Relaxed point defects in CdP2 (Pna21)

Each is one defect in a periodic cell, named by the atoms that it adds and removes. Nearby atoms may have rearranged, and its site needn't be the most stable one. Unless it was free, the lattice is the bulk crystal's, which may come from another functional.

One Cd vacancy (Cd15P32, charge +4), relaxed in r2SCAN:
47
Lattice="0 10.8674 0 -9.9308 5.4337 0 0 5.4337 10.404" pbc="T T T"
Cd -3.407 7.769 0.013
P -9.887 9.373 0.657
P -4.925 9.668 0.797
P -4.902 4.334 0.876
P -0.259 9.121 0.887
P -8.75 13.201 1.727
P -3.672 5.872 1.789
P -3.856 11.238 1.823
P -8.868 8.137 2.02
Cd -1.44 4.955 2.643
Cd -6.451 8.641 2.617
Cd -1.649 10.366 2.724
Cd -6.577 14.155 2.675
P -4.931 6.676 3.405
P -5.115 12.1 3.384
P -9.923 12.388 3.393
P -0.123 12.392 3.37
P -1.277 3.054 4.417
P -1.126 8.504 4.432
P -6.184 10.527 4.403
P -6.143 16.022 4.371
Cd -3.381 7.626 5.247
Cd -8.41 11.381 5.228
Cd -3.538 13.079 5.188
Cd -8.413 16.865 5.175
P -9.894 9.351 5.929
P -4.9 9.635 5.947
P -9.806 14.814 6.003
P -4.965 15.087 5.977
P -3.763 11.194 6.933
P -3.808 5.759 6.977
P -8.775 18.675 6.963
P -8.799 13.185 7.05
Cd -1.497 5.022 7.682
Cd -6.487 8.565 7.669
Cd -1.537 10.278 7.758
Cd -6.532 14.079 7.807
P -0.031 12.292 8.536
P -4.892 12.117 8.597
P -5.044 17.495 8.58
P -9.879 12.291 8.711
P -1.056 13.953 9.45
P -1.235 8.391 9.542
P -5.729 10.367 9.465
P -6.157 15.937 9.579
Cd -3.444 7.521 10.383
Cd -8.373 16.808 10.355

One Cd vacancy (Cd15P32, charge +3, atomic moments summing to 0.5 μB), loosely relaxed in r2SCAN:
47
Lattice="0 10.8674 0 -9.9308 5.4337 0 0 5.4337 10.404" pbc="T T T"
Cd -3.4 7.73 0.029
P -9.855 9.369 0.704
P -0.002 9.361 0.781
P -4.932 9.647 0.795
P -4.903 4.318 0.887
P -8.724 13.251 1.722
P -3.683 5.855 1.803
P -3.84 11.2 1.824
P -8.81 8 1.943
Cd -1.447 4.93 2.614
Cd -6.446 8.634 2.618
Cd -1.56 10.36 2.635
Cd -6.563 14.123 2.699
P -0.029 6.977 3.337
P -4.957 6.664 3.409
P -5.068 12.083 3.404
P -0.114 12.402 3.373
P -1.26 3.066 4.413
P -1.161 8.501 4.392
P -6.186 10.531 4.402
P -6.149 16.01 4.396
Cd -3.399 7.621 5.235
Cd -8.442 11.393 5.166
Cd -3.501 13.068 5.208
Cd -8.424 16.874 5.182
P -9.888 9.378 5.935
P -4.917 9.633 5.96
P -9.853 14.836 5.973
P -4.964 15.068 5.999
P -3.808 5.748 6.987
P -3.788 11.191 6.96
P -8.827 13.21 7.002
P -8.792 18.69 6.977
Cd -6.498 8.552 7.678
Cd -1.538 15.75 7.741
Cd -1.534 10.317 7.775
Cd -6.549 14.079 7.83
P -0.027 6.9 8.629
P -4.921 12.103 8.625
P -0.069 12.328 8.555
P -5.038 17.492 8.596
P -5.755 10.339 9.479
P -1.227 8.434 9.568
P -1.11 13.94 9.552
P -6.171 15.949 9.594
Cd -3.422 7.508 10.401
Cd -8.4 16.847 10.364

One P vacancy (Cd16P31, charge +3), relaxed in r2SCAN:
47
Lattice="0 10.8674 0 -9.9308 5.4337 0 0 5.4337 10.404" pbc="T T T"
P -4.9 4.216 0.773
P -4.859 9.687 0.776
P -9.913 14.817 0.781
P -0.226 3.25 1.39
P -3.821 5.812 1.745
P -3.787 11.274 1.792
P -8.768 13.313 1.848
Cd -1.553 10.347 2.592
Cd -6.472 14.131 2.593
Cd -1.62 5.072 2.669
Cd -6.22 8.757 2.721
P -0.092 1.79 2.989
P -5.028 6.635 3.373
P -0.083 6.973 3.404
P -5.024 12.134 3.401
P -1.167 3.116 4.359
P -1.218 8.526 4.393
P -6.179 15.973 4.362
P -6.168 10.614 4.456
Cd -3.46 7.626 5.206
Cd -8.458 11.438 5.232
Cd -3.465 13.049 5.225
Cd -8.387 16.786 5.289
P -9.864 9.333 5.954
P -0.016 9.405 6.005
P -4.879 9.672 5.99
P -4.951 15.081 5.962
P -3.785 5.738 6.96
P -3.723 11.185 7.025
P -8.784 13.291 7
P -8.732 18.662 6.993
Cd -1.574 15.658 7.747
Cd -6.44 8.669 7.77
Cd -6.515 14.114 7.812
Cd -1.492 10.302 7.938
P -0.118 6.851 8.501
P -5.009 12.109 8.552
P -0.034 12.337 8.609
P -4.993 17.506 8.552
P -6.087 10.535 9.561
P -1.185 13.88 9.594
P -6.129 15.959 9.598
P -1.017 8.36 9.777
Cd -8.441 11.056 9.999
Cd -3.452 7.652 10.37
Cd -3.467 13.075 10.36
Cd -8.186 17.174 10.354

One P vacancy (Cd16P31, charge -3), relaxed in r2SCAN:
47
Lattice="0 10.8674 0 -9.9308 5.4337 0 0 5.4337 10.404" pbc="T T T"
Cd -8.463 6.075 0.059
Cd -3.427 7.529 0.152
Cd -8.461 11.546 0.222
P -4.951 4.274 0.832
P -0.019 9.48 0.752
P -4.952 9.644 0.822
Cd -0.151 4.173 1.116
P -3.86 11.234 1.815
P -3.625 5.614 1.897
P -8.782 13.48 1.873
P -8.671 7.646 2.015
Cd -1.573 10.375 2.635
Cd -6.469 8.615 2.699
Cd -6.512 14.254 2.678
P -0.205 6.924 3.195
P -4.883 6.65 3.418
P -5.107 12.126 3.418
P -0.043 12.251 3.531
P -1.216 3.068 4.242
P -1.17 8.489 4.398
P -6.217 10.576 4.439
P -6.111 16.078 4.474
Cd -8.602 11.408 5.062
Cd -3.419 13.09 5.165
Cd -3.394 7.619 5.277
Cd -8.392 16.858 5.346
P -0.051 3.927 5.884
P -4.92 9.692 6.016
P -9.832 14.793 5.98
P -4.91 15.095 6.041
P -3.8 11.258 7.005
P -8.796 13.196 7.013
P -8.797 18.764 7.02
P -3.802 16.64 7.093
Cd -6.525 8.747 7.837
Cd -1.522 10.329 7.774
Cd -6.549 14.123 7.837
Cd -1.495 15.753 7.801
P -0.152 6.933 8.617
P -5.023 12.136 8.639
P -0.03 12.366 8.614
P -5.151 17.494 8.615
P -1.406 8.478 9.495
P -6.197 10.615 9.626
P -1.217 13.892 9.614
P -6.276 15.972 9.666
Cd -3.597 7.655 10.378

One P vacancy (Cd16P31, charge +2, atomic moments summing to 0.5 μB), relaxed in r2SCAN:
47
Lattice="0 10.8674 0 -9.9308 5.4337 0 0 5.4337 10.404" pbc="T T T"
P -4.883 4.19 0.772
P -4.893 9.66 0.78
P -9.907 14.823 0.769
P -9.757 8.711 1.369
P -3.778 5.766 1.752
P -3.809 11.229 1.806
P -8.764 13.318 1.843
Cd -1.51 4.985 2.579
Cd -1.501 10.432 2.586
Cd -6.465 14.132 2.604
Cd -6.319 8.71 2.684
P -0.078 1.787 3.044
P -5.017 6.621 3.355
P -0.105 6.992 3.387
P -5.041 12.105 3.408
P -1.217 3.102 4.374
P -1.23 8.557 4.38
P -6.197 10.584 4.45
P -6.188 15.986 4.372
Cd -8.473 16.896 5.094
Cd -3.464 7.627 5.192
Cd -8.489 11.447 5.22
Cd -3.474 13.028 5.25
P -9.902 9.355 5.958
P -0.008 9.444 5.983
P -4.917 9.648 5.998
P -4.955 15.088 5.97
P -3.804 5.755 6.971
P -3.739 11.149 7.039
P -8.787 13.315 6.987
P -8.761 18.671 6.967
Cd -6.479 8.655 7.791
Cd -6.513 14.115 7.805
Cd -1.57 15.718 7.765
Cd -1.485 10.251 7.981
P -0.121 6.92 8.513
P -5.012 12.093 8.564
P -0.059 12.344 8.59
P -5.006 17.514 8.584
P -6.096 10.529 9.585
P -1.192 13.895 9.589
P -6.15 15.961 9.601
P -0.992 8.373 9.894
Cd -8.454 11.105 10.004
Cd -3.405 7.609 10.39
Cd -3.463 13.058 10.38
Cd -8.245 17.12 10.37

One P vacancy (Cd16P31, charge -2, atomic moments summing to 0.4 μB), relaxed in r2SCAN:
47
Lattice="0 10.8674 0 -9.9308 5.4337 0 0 5.4337 10.404" pbc="T T T"
Cd -8.471 6.1 0.068
Cd -8.424 11.573 0.12
Cd -3.428 7.52 0.151
P -4.968 4.27 0.82
P -4.919 9.636 0.837
P -9.906 14.875 0.755
Cd -0.286 4.141 1.183
P -3.828 11.232 1.819
P -3.626 5.596 1.881
P -8.789 13.391 1.885
P -8.625 7.73 1.999
Cd -1.531 10.378 2.621
Cd -6.405 8.62 2.726
Cd -6.509 14.219 2.665
P -0.221 6.9 3.25
P -4.871 6.626 3.412
P -5.084 12.121 3.414
P -0.014 12.299 3.491
P -1.198 3.075 4.258
P -1.187 8.487 4.4
P -6.212 10.585 4.441
P -6.114 16.058 4.454
Cd -8.582 11.406 5.109
Cd -3.414 13.099 5.161
Cd -3.415 7.617 5.288
Cd -8.386 16.858 5.313
P -0.035 3.924 5.918
P -4.928 9.694 6.018
P -9.832 14.792 5.964
P -4.922 15.088 6.035
P -3.811 11.268 6.998
P -8.811 13.208 7.034
P -8.791 18.746 7.023
P -3.832 16.633 7.1
Cd -1.547 10.341 7.718
Cd -6.531 8.765 7.839
Cd -6.543 14.102 7.822
Cd -1.516 15.767 7.812
P -0.177 6.965 8.641
P -5.02 12.142 8.639
P -0.074 12.364 8.596
P -5.171 17.496 8.626
P -1.424 8.534 9.482
P -6.208 10.632 9.625
P -1.217 13.903 9.624
P -6.248 15.932 9.672
Cd -3.603 7.659 10.391

One interstitial Cd atom (Cd17P32, charge +2), loosely relaxed in r2SCAN:
49
Lattice="0 10.8674 0 -9.9308 5.4337 0 0 5.4337 10.404" pbc="T T T"
Cd -8.411 11.368 0.009
Cd -8.388 6.008 0.061
Cd -3.441 7.624 0.051
P -4.781 4.267 0.679
P -9.855 9.364 0.807
P -4.89 9.642 0.824
P -9.864 14.839 0.814
P -3.741 5.769 1.835
P -3.729 11.17 1.822
P -8.732 7.828 1.85
P -8.805 13.251 1.863
Cd -6.191 13.827 2.222
Cd -1.538 4.795 2.621
Cd -6.488 8.735 2.623
Cd -1.502 10.308 2.664
P -5.037 6.662 3.358
P -0.141 6.845 3.429
P -4.93 12.045 3.448
P -0.035 12.347 3.44
Cd -8.126 14.551 4.087
P -1.275 8.395 4.437
P -6.15 10.553 4.437
P -1.181 3.014 4.456
P -6.105 16.082 4.525
Cd -3.539 7.588 5.258
Cd -8.416 11.365 5.258
Cd -3.434 13.069 5.282
Cd -8.259 17.262 5.308
P -9.912 9.41 6.022
P -4.911 9.658 6.027
P -9.871 14.738 5.96
P -4.907 15.085 6.068
P -3.77 11.207 7.029
P -3.782 5.772 7.068
P -8.738 13.21 7.05
P -8.754 18.839 7.157
Cd -6.436 8.742 7.888
Cd -1.508 10.389 7.87
Cd -6.498 14.139 7.884
Cd -1.532 15.778 7.862
P -0.051 6.903 8.627
P -4.992 12.137 8.609
P -5.027 17.544 8.643
P -0.059 12.395 8.655
P -1.143 8.484 9.606
P -6.135 10.617 9.627
P -1.189 13.93 9.674
P -6.142 16.002 9.663
Cd -3.369 7.56 10.401

One interstitial Cd atom (Cd17P32, charge +4), loosely relaxed in r2SCAN:
49
Lattice="0 10.8674 0 -9.9308 5.4337 0 0 5.4337 10.404" pbc="T T T"
Cd -3.463 2.092 0.035
Cd -8.449 5.905 0.029
Cd -3.443 7.568 0.031
P -9.772 9.236 0.596
P -4.987 4.079 0.849
P -4.922 9.549 0.828
P -9.855 14.741 0.793
P -8.783 7.742 1.799
P -3.808 11.109 1.827
P -8.745 13.189 1.8
P -3.897 5.656 1.874
Cd -1.286 5.21 2.05
Cd -6.574 8.679 2.607
Cd -1.567 10.198 2.58
Cd -6.548 14.063 2.701
P -5.137 6.657 3.428
P -0.023 6.888 3.404
P -5.083 11.981 3.392
P -0.155 12.306 3.362
Cd -3.226 4.221 3.96
P -0.911 3.171 4.343
P -1.234 8.382 4.377
P -6.271 15.982 4.442
P -6.197 10.449 4.455
Cd -3.494 7.591 5.225
Cd -8.551 16.747 5.209
Cd -8.401 11.37 5.264
Cd -3.69 12.714 5.42
P -9.919 14.699 5.954
P -4.943 15.075 5.982
P -9.916 9.259 6.133
P -4.979 9.529 6.057
P -3.782 5.742 7.018
P -8.802 13.18 7.019
P -8.734 18.548 7.028
P -3.814 10.982 7.162
Cd -1.481 10.229 7.812
Cd -6.532 8.612 7.899
Cd -6.519 13.957 7.922
Cd -1.614 15.684 7.952
P -0.075 6.81 8.572
P -0.075 12.272 8.603
P -5.039 17.455 8.608
P -5.028 11.97 8.705
P -1.222 8.354 9.564
P -1.179 13.808 9.649
P -6.125 15.886 9.604
P -6.205 10.443 9.691
Cd -8.346 16.816 10.369

One interstitial Cd atom (Cd17P32, charge -2), relaxed in r2SCAN:
49
Lattice="0 10.8674 0 -9.9308 5.4337 0 0 5.4337 10.404" pbc="T T T"
Cd -8.537 5.979 0.076
P -9.913 9.414 0.678
P -4.974 9.665 0.675
P -4.943 4.189 0.823
P -9.844 14.736 0.801
P -3.82 5.8 1.742
P -8.745 7.917 1.719
P -3.806 11.16 1.701
P -8.687 13.209 1.835
Cd -6.502 8.764 2.546
Cd -1.574 4.862 2.557
Cd -1.534 10.241 2.561
Cd -6.416 14.079 2.713
P -0.086 12.403 3.249
P -5.062 6.72 3.324
P -0.02 6.797 3.349
P -4.889 12.075 3.431
P -1.184 8.346 4.32
P -6.154 10.587 4.331
P -1.251 3.015 4.354
P -6.212 16.086 4.375
Cd -2.639 11.493 4.89
Cd -8.524 16.857 5.113
Cd -3.515 7.687 5.165
Cd -8.385 11.363 5.188
P -9.875 9.35 5.871
P -9.87 14.741 5.883
P -4.884 15.175 5.894
P -5.139 9.523 6.005
P -8.717 13.227 6.928
P -3.866 5.899 6.969
Cd -3.028 13.495 6.997
P -8.861 18.647 6.957
P -3.986 10.912 7.174
Cd -1.547 4.95 7.7
Cd -1.521 10.244 7.696
Cd -6.457 14.158 7.69
Cd -6.689 8.663 7.884
P -0.041 6.908 8.525
P -0.192 12.354 8.545
P -5.269 11.962 8.632
P -5.108 17.599 8.58
P -1.198 8.438 9.537
P -6.237 16.015 9.514
P -1.239 13.955 9.593
P -6.338 10.437 9.727
Cd -3.564 13.036 10.261
Cd -8.476 16.903 10.344
Cd -3.482 7.623 10.371

One interstitial Cd atom (Cd17P32, charge -4), relaxed in r2SCAN:
49
Lattice="0 10.8674 0 -9.9308 5.4337 0 0 5.4337 10.404" pbc="T T T"
Cd -8.601 5.979 0.031
Cd -8.294 11.388 0.211
P -9.855 9.352 0.718
P -4.779 9.665 0.66
P -5.071 4.278 0.859
P -0.044 9.4 0.854
P -3.826 11.386 1.534
P -3.806 5.758 1.823
P -8.734 7.827 1.755
P -8.784 13.309 1.844
Cd -6.383 8.641 2.516
Cd -1.504 4.865 2.576
Cd -1.658 10.428 2.659
Cd -6.573 14.283 2.725
P -6.922 10.972 3.119
P -5.157 12.155 3.177
P -4.963 6.737 3.424
P -0.084 6.874 3.387
P -0.107 12.431 3.361
P -1.224 3.085 4.434
P -1.206 8.418 4.368
P -6.183 16.146 4.458
Cd -3.369 11.131 4.843
Cd -8.242 11.343 5.197
Cd -8.481 16.947 5.179
Cd -3.483 7.681 5.359
P -4.827 15.068 5.845
P -9.835 9.434 5.941
P -9.751 14.745 5.861
P -5.004 9.581 6.149
Cd -2.82 13.186 6.661
P -8.688 13.193 6.937
P -3.86 16.622 7.017
P -8.792 18.734 7.025
Cd -1.434 10.502 7.5
Cd -6.334 13.996 7.646
Cd -1.598 15.696 7.765
Cd -6.631 8.739 7.919
P -3.89 10.111 7.93
P -0.097 6.915 8.5
P -5.204 17.473 8.513
P -4.924 11.93 8.62
P -0.013 12.358 8.635
P -1.138 8.51 9.493
P -6.178 15.849 9.523
P -1.188 13.907 9.62
P -6.321 10.625 9.726
Cd -3.579 7.878 10.098
Cd -3.433 12.993 10.394

One interstitial Cd atom (Cd17P32, charge -3, atomic moments summing to 0.4 μB), relaxed in r2SCAN:
49
Lattice="0 10.8674 0 -9.9308 5.4337 0 0 5.4337 10.404" pbc="T T T"
Cd -8.578 5.96 0
Cd -8.172 11.362 0.476
P -4.777 9.632 0.639
P -9.813 9.325 0.731
P -5.074 4.266 0.849
P -0.128 9.47 0.832
P -3.871 11.376 1.52
P -3.788 5.73 1.807
P -8.72 7.779 1.761
P -8.878 13.432 1.859
Cd -1.481 4.864 2.547
Cd -6.34 8.549 2.496
Cd -1.714 10.502 2.685
Cd -6.659 14.371 2.685
P -5.333 12.175 3.037
P -7.001 10.861 3.063
P -4.903 6.698 3.441
P -0.211 7.005 3.361
P -0.062 12.411 3.382
P -1.17 3.092 4.399
P -1.259 8.541 4.423
P -6.139 16.114 4.472
Cd -3.747 11.27 4.789
Cd -8.379 11.429 5.083
Cd -8.426 16.945 5.205
Cd -3.426 7.594 5.388
P -9.82 9.443 5.933
P -9.773 14.81 5.91
P -4.805 15.011 5.86
P -4.895 9.505 6.187
Cd -2.712 13.099 6.578
P -8.691 13.219 6.914
P -3.842 16.557 7.032
P -8.76 18.749 7.018
Cd -1.337 10.497 7.699
Cd -6.343 13.984 7.652
Cd -1.558 15.709 7.762
Cd -6.606 8.745 7.911
P -3.808 10.112 7.949
P -0.069 6.913 8.478
P -5.2 17.444 8.501
P -4.904 11.912 8.594
P -9.844 17.825 8.691
P -1.112 8.476 9.524
P -6.187 15.835 9.525
P -1.191 13.896 9.588
P -6.298 10.62 9.701
Cd -3.583 7.877 10.068
Cd -3.416 12.966 10.381

One interstitial P atom (Cd16P33, charge +1), loosely relaxed in r2SCAN:
49
Lattice="0 10.8674 0 -9.9308 5.4337 0 0 5.4337 10.404" pbc="T T T"
Cd -3.663 2.136 0.018
Cd -3.412 7.593 0.026
Cd -8.209 11.662 0.024
P -1.065 4.332 0.079
P -9.91 14.832 0.738
P -4.919 4.224 0.836
P -4.885 9.611 0.817
P -9.306 9.61 1.296
P -3.733 5.752 1.832
P -3.788 11.186 1.813
P -8.755 13.37 1.825
P -8.556 7.672 1.884
Cd -1.527 10.327 2.584
Cd -6.351 8.629 2.713
Cd -6.482 14.154 2.671
Cd -1.54 4.913 2.828
P -0.047 6.96 3.38
P -5.038 12.085 3.394
P -0.027 12.298 3.375
P -4.929 6.616 3.451
P -1.147 2.957 4.427
P -1.181 8.491 4.4
P -6.145 10.536 4.423
P -6.112 15.982 4.446
Cd -8.405 11.4 5.182
Cd -3.46 13.047 5.187
Cd -8.355 16.862 5.232
Cd -3.404 7.598 5.291
P -9.831 9.341 5.949
P -9.791 14.785 5.915
P -4.889 9.643 6.006
P -4.885 15.052 6.018
P -3.795 11.222 6.99
P -8.72 13.226 6.983
P -3.774 16.597 7.048
P -8.706 18.692 7.005
Cd -1.49 10.405 7.557
Cd -6.468 8.72 7.824
Cd -6.472 14.068 7.813
Cd -1.504 15.675 7.758
P -0.029 6.824 8.52
P -4.996 12.083 8.621
P -0.005 12.322 8.587
P -5.111 17.453 8.566
P -1.554 8.216 9.112
P -6.14 10.558 9.634
P -1.174 13.858 9.571
P -6.158 15.893 9.617
Cd -8.419 11.385 10.394

One interstitial P atom (Cd16P33, charge +3), loosely relaxed in r2SCAN:
49
Lattice="0 10.8674 0 -9.9308 5.4337 0 0 5.4337 10.404" pbc="T T T"
Cd -3.39 2.193 0.046
Cd -3.387 7.742 0.145
Cd -8.43 11.444 0.054
P -9.898 14.842 0.735
P -4.877 4.235 0.766
P -9.82 9.37 0.751
P -4.944 9.699 0.834
P -3.778 5.803 1.774
P -8.733 7.821 1.805
P -3.797 11.245 1.841
P -8.771 13.312 1.786
Cd -1.515 4.877 2.512
Cd -6.472 8.591 2.554
Cd -1.523 10.369 2.566
Cd -6.551 14.247 2.588
P -0.173 7.003 3.286
P -0.07 12.347 3.339
P -4.964 6.69 3.427
P -4.985 12.26 3.39
P -1.18 3.043 4.336
P -1.215 8.55 4.4
P -5.947 10.641 4.434
P -6.135 16.026 4.404
Cd -8.769 11.423 5.149
Cd -8.428 16.826 5.128
Cd -3.267 7.356 5.219
Cd -3.398 13.142 5.228
P -9.911 9.311 5.948
P -4.719 9.64 6.003
P -9.857 14.836 5.952
P -4.946 15.071 6.005
P -6.51 10.832 6.649
P -8.781 18.617 6.945
P -3.527 11.195 6.972
P -8.759 13.283 6.978
P -3.775 16.559 7.048
Cd -1.483 4.893 7.799
Cd -6.633 14.373 7.803
Cd -1.357 10.287 7.892
Cd -6.656 8.431 8.092
P -5.15 11.974 8.273
P -0.051 6.915 8.552
P -0.04 12.352 8.59
P -4.939 17.519 8.642
P -1.148 8.446 9.623
P -6.146 10.502 9.601
P -1.177 13.912 9.56
P -6.162 16.049 9.658
Cd -8.428 11.431 10.39

One interstitial P atom (Cd16P33, charge -1), relaxed in r2SCAN:
49
Lattice="0 10.8674 0 -9.9308 5.4337 0 0 5.4337 10.404" pbc="T T T"
Cd -8.36 11.525 -0.001
Cd -3.376 2.175 0.054
P -9.788 9.434 0.577
P -4.733 9.684 0.811
P -4.922 4.128 0.868
P -0.122 9.415 0.855
P -8.418 7.962 1.373
P -3.757 5.682 1.818
P -8.815 13.329 1.792
P -3.752 11.263 1.897
Cd -1.44 4.824 2.48
Cd -6.308 8.661 2.559
Cd -6.573 14.152 2.664
P -9.495 7.003 3.006
Cd -1.525 10.552 2.996
P -4.964 6.604 3.426
P -0.054 6.868 3.367
P -5.199 12.048 3.368
P -0.759 2.951 4.183
P -1.169 8.378 4.43
P -6.205 10.44 4.393
P -6.177 16.004 4.437
Cd -8.383 11.414 5.211
P -1.56 12.129 5.185
Cd -8.464 16.846 5.186
Cd -3.438 7.592 5.27
Cd -3.847 13.028 5.308
P -9.753 9.371 5.929
P -4.986 9.572 6.035
P -9.831 14.737 5.96
P -5.027 15.096 6.08
P -8.722 13.206 7.009
P -3.787 16.585 7.034
P -8.722 18.669 7.012
P -3.987 11.146 7.124
Cd -1.548 10.418 7.684
Cd -1.527 15.64 7.701
Cd -6.493 8.599 7.884
Cd -6.554 14.134 7.979
P -0.142 6.882 8.487
P -0.045 12.366 8.592
P -4.956 17.509 8.649
P -5.198 11.997 8.73
P -1.19 8.493 9.493
P -1.216 13.886 9.591
P -6.252 10.403 9.725
P -6.083 16.002 9.71
Cd -8.551 11.286 10.303
Cd -3.458 12.961 10.395

One interstitial P atom (Cd16P33, charge -3), loosely relaxed in r2SCAN:
49
Lattice="0 10.8674 0 -9.9308 5.4337 0 0 5.4337 10.404" pbc="T T T"
Cd -3.453 7.566 0.006
Cd -8.322 11.46 0.055
P -9.779 9.37 0.725
P -4.737 9.776 0.701
P -5.037 4.258 0.782
P -9.898 14.829 0.782
P -8.676 7.817 1.724
P -3.786 5.732 1.775
P -3.778 11.402 1.778
P -8.715 13.324 1.807
Cd -6.41 8.754 2.379
Cd -1.491 4.863 2.532
Cd -1.568 10.404 2.604
Cd -6.495 14.24 2.693
P -4.919 6.804 3.334
P -0.099 6.968 3.298
P -0.029 12.395 3.311
P -5.004 12.279 3.46
P -6.494 10.819 3.932
P -1.204 3.004 4.334
P -6.196 16.222 4.341
P -1.145 8.513 4.358
Cd -8.55 11.479 5.193
Cd -8.431 16.99 5.201
Cd -3.369 7.649 5.293
P -5.649 9.393 5.402
P -3.685 10.255 5.824
P -4.957 15.206 5.839
P -9.913 9.392 5.905
P -9.771 14.834 5.912
Cd -3.244 12.972 5.958
P -3.871 5.832 6.976
P -8.723 13.262 7.009
P -8.726 18.804 7.007
Cd -1.964 15.138 7.581
Cd -6.398 14.142 7.719
Cd -6.471 8.925 7.812
Cd -1.265 10.421 7.831
P -3.765 10.295 7.955
P -0.184 6.872 8.435
P -4.961 12.062 8.597
P -5.097 17.627 8.55
P -9.872 17.847 8.615
P -1.1 8.464 9.572
P -1.171 13.855 9.64
P -6.109 16.005 9.564
P -6.289 10.673 9.681
Cd -3.467 7.775 10.285
Cd -8.59 11.433 10.317

One interstitial P atom (Cd16P33, charge +2, atomic moments summing to 0.5 μB), loosely relaxed in r2SCAN:
49
Lattice="0 10.8674 0 -9.9308 5.4337 0 0 5.4337 10.404" pbc="T T T"
Cd -8.4 11.425 0.05
Cd -3.396 7.63 0.063
P -4.916 4.223 0.811
P -9.835 9.37 0.756
P -4.887 9.68 0.776
P -9.82 14.831 0.756
P -3.775 5.763 1.813
P -8.731 7.821 1.789
P -3.758 11.245 1.769
P -8.75 13.269 1.822
Cd -1.525 4.848 2.531
Cd -6.446 8.582 2.495
Cd -1.5 10.372 2.531
Cd -6.533 14.2 2.629
P -0.21 6.993 3.293
P -0.043 12.34 3.348
P -4.987 6.662 3.424
P -4.952 12.187 3.356
P -1.197 3.001 4.34
P -5.859 10.481 4.292
P -1.232 8.568 4.388
P -6.152 16.011 4.426
Cd -3.318 7.416 5.216
Cd -8.926 11.41 5.227
Cd -3.437 13.119 5.22
Cd -8.419 16.847 5.182
P -0.072 3.846 5.996
P -9.878 14.851 5.953
P -4.937 15.076 6.008
P -4.703 9.705 6.058
P -6.578 10.93 6.3
P -3.573 11.283 7.049
P -8.783 13.305 6.987
P -8.772 18.66 6.985
P -3.799 16.594 7.051
Cd -6.508 14.142 7.821
Cd -1.391 10.325 7.876
Cd -1.545 15.744 7.878
Cd -6.6 8.632 7.984
P -0.079 6.928 8.561
P -4.939 12.113 8.588
P -0.02 12.363 8.615
P -5.021 17.539 8.61
P -1.174 8.465 9.619
P -6.105 10.59 9.615
P -1.146 13.904 9.632
P -6.167 15.996 9.617
Cd -3.447 7.663 10.398
Cd -8.4 11.444 10.37

Cd in place of one P atom (Cd17P31, charge +3), relaxed in r2SCAN:
48
Lattice="0 10.8674 0 -9.9308 5.4337 0 0 5.4337 10.404" pbc="T T T"
Cd -3.54 2.161 0.009
Cd -8.378 5.938 0.115
Cd -0.008 3.841 0.734
P -4.949 4.208 0.764
P -4.904 9.65 0.827
P -9.898 14.798 0.759
P -3.819 5.791 1.714
P -3.78 11.219 1.806
P -8.78 13.279 1.824
P -8.513 7.679 2.043
Cd -1.557 10.284 2.575
Cd -6.483 14.117 2.619
Cd -6.358 8.756 2.753
Cd -1.772 4.982 2.938
P -4.96 6.629 3.387
P -0.086 6.896 3.368
P -4.993 12.137 3.394
P -0.03 12.301 3.372
P -1.125 2.993 4.431
P -1.177 8.46 4.369
P -6.122 10.624 4.438
P -6.128 15.987 4.379
Cd -8.411 11.38 5.16
Cd -3.426 13.06 5.204
Cd -3.431 7.66 5.278
Cd -8.35 16.83 5.272
P -9.855 14.796 5.922
P -9.833 9.364 5.979
P -4.902 9.677 6.006
P -4.891 15.084 5.977
P -8.789 13.222 6.94
P -3.814 5.774 7.023
P -3.791 11.235 6.999
P -8.727 18.685 7.006
Cd -1.529 10.367 7.656
Cd -6.487 8.73 7.808
Cd -6.488 14.082 7.769
Cd -1.57 15.682 7.769
P -0.07 6.938 8.554
P -5.011 12.115 8.589
P -0.075 12.335 8.566
P -5.103 17.497 8.586
P -1.425 8.392 9.246
P -6.159 10.576 9.583
P -1.18 13.892 9.58
P -6.161 15.905 9.604
Cd -8.214 17.158 10.318
Cd -3.455 13.106 10.37

Cd in place of one P atom (Cd17P31, charge -1), relaxed in r2SCAN:
48
Lattice="0 10.8674 0 -9.9308 5.4337 0 0 5.4337 10.404" pbc="T T T"
Cd -3.484 7.627 0.007
Cd -8.465 11.572 0.182
Cd -9.803 9.251 0.737
P -0.035 9.426 0.719
P -4.897 4.237 0.796
P -4.95 9.643 0.818
P -3.739 5.767 1.799
P -3.834 11.222 1.798
P -8.764 13.458 1.845
P -8.468 7.454 1.913
Cd -1.428 5.087 2.599
Cd -1.548 10.39 2.589
Cd -6.479 14.238 2.645
Cd -6.42 8.63 2.7
P -0.031 7.049 3.391
P -5.079 12.116 3.388
P -9.914 17.714 3.388
P -4.883 6.663 3.467
P -1.167 3.059 4.251
P -1.169 8.559 4.436
P -6.164 10.551 4.417
P -6.113 16.057 4.448
Cd -3.432 13.092 5.142
Cd -8.442 11.394 5.185
Cd -3.361 7.594 5.327
Cd -8.392 16.875 5.273
P -9.928 9.357 5.885
P -4.874 9.669 5.989
P -9.797 14.825 5.978
P -4.917 15.072 6.021
P -3.76 11.245 6.965
P -8.755 13.211 6.984
P -8.772 18.726 7.001
P -3.816 16.598 7.094
Cd -1.531 15.669 7.747
Cd -6.484 8.704 7.788
Cd -1.52 10.294 7.753
Cd -6.532 14.121 7.834
P -0.12 6.81 8.472
P -5.021 12.102 8.572
P -0.037 12.327 8.58
P -5.146 17.478 8.614
P -1.37 8.335 9.349
P -6.132 10.553 9.583
P -1.218 13.848 9.575
P -6.273 15.955 9.668
Cd -8.44 11.355 10.308
Cd -3.533 7.595 10.36
